Relaxed crystal structures

YbB2 (P6/mmm), relaxed in r2SCAN:
{"group": "P6/mmm", "cell": {"a": 3.237, "c": 3.822}, "sites": [["Yb", "1a", 0, 0, 0], ["B", "2d", "1/3", "2/3", 0.5]]}

YbGaSi (P-6m2), relaxed in r2SCAN:
{"group": "P-6m2", "cell": {"a": 4.089, "c": 4.125}, "sites": [["Yb", "1a", 0, 0, 0], ["Ga", "1d", "1/3", "2/3", 0.5], ["Si", "1f", "2/3", "1/3", 0.5]]}

La3Yb (Pm-3m), relaxed in r2SCAN:
{"group": "Pm-3m", "cell": {"a": 5.261}, "sites": [["Yb", "1a", 0, 0, 0], ["La", "3c", 0, 0.5, 0.5]]}

La2YbPb (P4/mmm), relaxed in r2SCAN:
{"group": "P4/mmm", "cell": {"a": 5.036, "c": 5.041}, "sites": [["Pb", "1a", 0, 0, 0], ["Yb", "1c", 0.5, 0.5, 0], ["La", "2e", 0, 0.5, 0.5]]}

YbIr (Pm-3m), relaxed in r2SCAN:
{"group": "Pm-3m", "cell": {"a": 3.357}, "sites": [["Yb", "1a", 0, 0, 0], ["Ir", "1b", 0.5, 0.5, 0.5]]}

La2YbTh (P4/mmm), relaxed in r2SCAN:
{"group": "P4/mmm", "cell": {"a": 5.179, "c": 5.148}, "sites": [["Th", "1a", 0, 0, 0], ["Yb", "1c", 0.5, 0.5, 0], ["La", "2e", 0, 0.5, 0.5]]}

YbSc3 (Pm-3m), relaxed in r2SCAN:
{"group": "Pm-3m", "cell": {"a": 4.773}, "sites": [["Yb", "1a", 0, 0, 0], ["Sc", "3c", 0, 0.5, 0.5]]}

LaYb (Pm-3m), relaxed in r2SCAN:
{"group": "Pm-3m", "cell": {"a": 4.18}, "sites": [["Yb", "1a", 0, 0, 0], ["La", "1b", 0.5, 0.5, 0.5]]}

La3Yb (I4/mmm), relaxed in r2SCAN:
{"group": "I4/mmm", "cell": {"a": 5.237, "c": 10.726}, "sites": [["Yb", "2a", 0, 0, 0], ["La", "2b", 0, 0, 0.5], ["La", "4d", 0, 0.5, 0.25]]}

YbSi2 (P6/mmm), relaxed in r2SCAN:
{"group": "P6/mmm", "cell": {"a": 4.009, "c": 3.936}, "sites": [["Yb", "1a", 0, 0, 0], ["Si", "2d", "1/3", "2/3", 0.5]]}
